Relaxed structures from a DFT study of AlCl2F adsorbed on Al/Co-terminated CoAl(110)

They can include metastable forms and reference structures, such as a clean host or a free molecule. Learned potentials proposed many of the starting structures, and made any amorphous part.

A slab (Al33Cl2Co32F), relaxed in rev-vdW-DF2 with the first 32 atoms held:
68
Lattice="9.8332 0 0 -3.2777 9.2708 0 0 0 22.5" pbc="T T F"
Al 0 0 6
Co 2.458 0 6
Al 4.917 0 6
Co 7.375 0 6
Co -0.819 2.318 6
Al 1.639 2.318 6
Co 4.097 2.318 6
Al 6.555 2.318 6
Al -1.639 4.635 6
Co 0.819 4.635 6
Al 3.278 4.635 6
Co 5.736 4.635 6
Co -2.458 6.953 6
Al 0 6.953 6
Co 2.458 6.953 6
Al 4.917 6.953 6
Co 0.819 1.159 8.007
Al 3.278 1.159 8.007
Co 5.736 1.159 8.007
Al 8.194 1.159 8.007
Al 0 3.477 8.007
Co 2.458 3.477 8.007
Al 4.917 3.477 8.007
Co 7.375 3.477 8.007
Co -0.819 5.794 8.007
Al 1.639 5.794 8.007
Co 4.097 5.794 8.007
Al 6.555 5.794 8.007
Al -1.639 8.112 8.007
Co 0.819 8.112 8.007
Al 3.278 8.112 8.007
Co 5.736 8.112 8.007
Al 4.921 0.001 10.037
Co 7.368 0.018 10.039
Al 1.637 2.323 9.994
Co 4.107 2.313 10.006
Al 6.553 2.307 10.045
Co 9.007 2.311 10.017
Al -1.633 4.642 10.007
Co 0.818 4.639 9.997
Al 3.275 4.641 10.01
Co 5.742 4.638 9.982
Al -0.005 6.949 10.012
Al 4.912 6.95 10.001
Co 7.374 6.95 9.997
Co 2.45 6.956 9.995
Al -3.277 9.269 10.018
Co -0.813 9.264 9.986
Co 0.862 1.172 11.906
Co 2.456 3.465 11.921
Co 7.367 3.48 11.947
Co -0.822 5.797 11.941
Co 4.098 5.806 11.928
Co 0.802 8.084 11.931
Co 5.732 8.07 11.916
Co 5.741 1.139 12.052
Al 3.268 1.161 12.087
Al -0.016 3.479 12.136
Al 4.914 3.523 12.078
Al 1.644 5.776 12.143
Al -1.656 8.111 12.134
Al 3.284 8.089 12.113
Al 6.556 5.762 12.173
Al 8.283 1.126 12.297
F 8.258 1.388 14.208
Al 7.086 2.771 14.168
Cl 5.301 1.316 14.375
Cl 7.174 3.924 15.936

A slab (Al33Cl2Co32F), relaxed in rev-vdW-DF2 with the first 32 atoms held:
68
Lattice="9.8332 0 0 -3.2777 9.2708 0 0 0 22.5" pbc="T T F"
Al 0 0 6
Co 2.458 0 6
Al 4.917 0 6
Co 7.375 0 6
Co -0.819 2.318 6
Al 1.639 2.318 6
Co 4.097 2.318 6
Al 6.555 2.318 6
Al -1.639 4.635 6
Co 0.819 4.635 6
Al 3.278 4.635 6
Co 5.736 4.635 6
Co -2.458 6.953 6
Al 0 6.953 6
Co 2.458 6.953 6
Al 4.917 6.953 6
Co 0.819 1.159 8.007
Al 3.278 1.159 8.007
Co 5.736 1.159 8.007
Al 8.194 1.159 8.007
Al 0 3.477 8.007
Co 2.458 3.477 8.007
Al 4.917 3.477 8.007
Co 7.375 3.477 8.007
Co -0.819 5.794 8.007
Al 1.639 5.794 8.007
Co 4.097 5.794 8.007
Al 6.555 5.794 8.007
Al -1.639 8.112 8.007
Co 0.819 8.112 8.007
Al 3.278 8.112 8.007
Co 5.736 8.112 8.007
Co 7.381 0 9.978
Co -0.816 2.314 9.997
Al 1.638 2.324 10.006
Co 4.113 2.328 9.998
Al 6.573 2.341 9.982
Co 0.81 4.643 9.999
Al 3.275 4.634 10.017
Co 5.725 4.626 10.018
Al 8.19 4.633 10.02
Co -2.451 6.944 9.998
Al 4.92 6.945 10.016
Co 2.442 6.962 10.019
Co -0.812 9.263 10.01
Al 1.63 9.257 10.02
Al 6.555 9.265 10.007
Al 0.003 6.958 10.059
Co 0.816 1.145 11.922
Co 5.786 1.189 11.863
Co 2.453 3.484 11.925
Co 7.355 3.465 11.933
Co 4.096 5.766 11.939
Co 5.758 8.102 11.929
Co -0.838 5.766 11.956
Al 3.273 1.2 12.053
Al -0.008 3.454 12.141
Al 1.637 5.788 12.134
Al -1.644 8.1 12.105
Co 0.865 8.149 12.08
Al 3.334 8.125 12.1
Al 8.192 1.138 12.159
Al 6.535 5.771 12.154
Al 4.88 3.442 12.464
Al 5.644 1.254 14.161
F 4.894 2.883 14.378
Cl 0.769 8.827 14.403
Cl 7.048 0.935 15.717

A slab (Al33Cl2Co32F), relaxed in rev-vdW-DF2 with the first 32 atoms held:
68
Lattice="9.8332 0 0 -3.2777 9.2708 0 0 0 22.5" pbc="T T F"
Al 0 0 6
Co 2.458 0 6
Al 4.917 0 6
Co 7.375 0 6
Co -0.819 2.318 6
Al 1.639 2.318 6
Co 4.097 2.318 6
Al 6.555 2.318 6
Al -1.639 4.635 6
Co 0.819 4.635 6
Al 3.278 4.635 6
Co 5.736 4.635 6
Co -2.458 6.953 6
Al 0 6.953 6
Co 2.458 6.953 6
Al 4.917 6.953 6
Co 0.819 1.159 8.007
Al 3.278 1.159 8.007
Co 5.736 1.159 8.007
Al 8.194 1.159 8.007
Al 0 3.477 8.007
Co 2.458 3.477 8.007
Al 4.917 3.477 8.007
Co 7.375 3.477 8.007
Co -0.819 5.794 8.007
Al 1.639 5.794 8.007
Co 4.097 5.794 8.007
Al 6.555 5.794 8.007
Al -1.639 8.112 8.007
Co 0.819 8.112 8.007
Al 3.278 8.112 8.007
Co 5.736 8.112 8.007
Co 2.453 0.006 9.994
Co -0.824 2.33 10.012
Al 1.643 2.324 10.037
Co 4.099 2.314 9.994
Al 6.576 2.319 10.025
Co 0.82 4.632 9.998
Al 3.274 4.64 10.011
Co 5.743 4.63 10.016
Al 8.192 4.634 10.032
Al -0.008 6.963 10.012
Co 2.467 6.954 10.004
Al 4.91 6.953 10.037
Co 7.374 6.954 9.985
Al -3.278 9.269 10.007
Al 1.63 9.261 10.002
Co 4.084 9.27 9.998
Co 0.805 1.144 11.941
Co -0.842 5.815 11.934
Co 0.806 8.144 11.939
Co 5.753 8.126 11.941
Co 5.726 1.151 11.957
Al 4.948 3.418 11.997
Co 2.441 3.573 11.996
Co 4.014 5.78 12.001
Al 8.196 1.124 12.073
Al 3.265 1.181 12.105
Al 0.022 3.475 12.104
Co 7.383 3.498 12.067
Al 6.53 5.834 12.068
Al 1.553 5.869 12.076
Al -1.637 8.12 12.147
Al 3.283 8.128 12.152
Cl 3.691 4.327 13.826
Al 6.055 1.669 14.117
Cl 7.351 3.483 14.476
F 5.619 1.109 15.619

A slab (Al33Cl2Co32F), relaxed in rev-vdW-DF2 with the first 32 atoms held:
68
Lattice="9.8332 0 0 -3.2777 9.2708 0 0 0 22.5" pbc="T T F"
Al 0 0 6
Co 2.458 0 6
Al 4.917 0 6
Co 7.375 0 6
Co -0.819 2.318 6
Al 1.639 2.318 6
Co 4.097 2.318 6
Al 6.555 2.318 6
Al -1.639 4.635 6
Co 0.819 4.635 6
Al 3.278 4.635 6
Co 5.736 4.635 6
Co -2.458 6.953 6
Al 0 6.953 6
Co 2.458 6.953 6
Al 4.917 6.953 6
Co 0.819 1.159 8.007
Al 3.278 1.159 8.007
Co 5.736 1.159 8.007
Al 8.194 1.159 8.007
Al 0 3.477 8.007
Co 2.458 3.477 8.007
Al 4.917 3.477 8.007
Co 7.375 3.477 8.007
Co -0.819 5.794 8.007
Al 1.639 5.794 8.007
Co 4.097 5.794 8.007
Al 6.555 5.794 8.007
Al -1.639 8.112 8.007
Co 0.819 8.112 8.007
Al 3.278 8.112 8.007
Co 5.736 8.112 8.007
Co 2.459 0.004 9.981
Al 4.929 0.02 9.993
Al 9.827 0.003 10.013
Al 1.635 2.315 10.007
Co 4.093 2.318 9.998
Al 6.554 2.313 10.018
Co 9.003 2.322 9.996
Co 0.807 4.64 10.009
Al 3.282 4.634 10.008
Co 5.744 4.629 9.997
Co -2.444 6.941 10.016
Al -0.009 6.942 10.026
Co 2.463 6.969 9.999
Al 4.916 6.951 10.014
Co 4.093 9.261 10.016
Al -1.637 4.639 10.055
Co 5.733 1.144 11.938
Co 0.807 1.177 11.929
Co 2.445 3.467 11.924
Co 4.107 5.788 11.925
Co 0.829 8.148 11.893
Co 5.719 8.106 11.93
Co 7.353 3.452 11.951
Al -0.006 3.466 12.109
Al 4.897 3.462 12.142
Co -0.809 5.832 12.085
Al 1.674 5.803 12.054
Al 6.546 5.792 12.12
Al -1.644 8.167 12.094
Al 3.264 1.143 12.166
Al 8.186 1.139 12.151
Al 3.248 8.083 12.365
Al 0.758 7.935 14.2
Cl -0.376 5.915 14.427
Cl 2.875 7.66 14.912
F -0.024 8.956 15.27

A slab (Al33Cl2Co32F), relaxed in rev-vdW-DF2 with the first 32 atoms held:
68
Lattice="9.8332 0 0 -3.2777 9.2708 0 0 0 22.5" pbc="T T F"
Al 0 0 6
Co 2.458 0 6
Al 4.917 0 6
Co 7.375 0 6
Co -0.819 2.318 6
Al 1.639 2.318 6
Co 4.097 2.318 6
Al 6.555 2.318 6
Al -1.639 4.635 6
Co 0.819 4.635 6
Al 3.278 4.635 6
Co 5.736 4.635 6
Co -2.458 6.953 6
Al 0 6.953 6
Co 2.458 6.953 6
Al 4.917 6.953 6
Co 0.819 1.159 8.007
Al 3.278 1.159 8.007
Co 5.736 1.159 8.007
Al 8.194 1.159 8.007
Al 0 3.477 8.007
Co 2.458 3.477 8.007
Al 4.917 3.477 8.007
Co 7.375 3.477 8.007
Co -0.819 5.794 8.007
Al 1.639 5.794 8.007
Co 4.097 5.794 8.007
Al 6.555 5.794 8.007
Al -1.639 8.112 8.007
Co 0.819 8.112 8.007
Al 3.278 8.112 8.007
Co 5.736 8.112 8.007
Al 0.005 0.012 10.006
Co 2.458 -0.001 9.999
Al 1.641 2.32 10.015
Co 4.095 2.319 9.992
Al 6.558 2.318 10.011
Co 9.01 2.312 10.028
Al -1.636 4.638 10.008
Co 0.824 4.633 9.994
Al 3.276 4.633 10.011
Co 5.738 4.636 9.998
Al -0.002 6.95 10.007
Al 4.906 6.945 10.004
Co 2.463 6.96 10.026
Co 7.371 6.954 9.987
Al 1.64 9.268 10.015
Co 4.097 9.268 10.032
Co 0.839 1.163 11.931
Co 5.744 1.157 11.914
Co 2.469 3.472 11.94
Co 7.382 3.489 11.927
Co -0.819 5.796 11.926
Co 4.1 5.776 11.92
Co 0.805 8.098 11.927
Co 5.738 8.105 11.906
Al 3.291 1.151 12.134
Al 0.011 3.492 12.125
Al 4.927 3.472 12.133
Al 1.633 5.784 12.136
Al -1.665 8.095 12.148
Al 6.562 5.82 12.162
Al 8.198 1.152 12.279
Al 3.256 8.109 12.343
F 3.559 7.95 14.243
Al 5.363 8.181 14.213
Cl 8.59 1.102 14.793
Cl 6.297 7.012 15.716
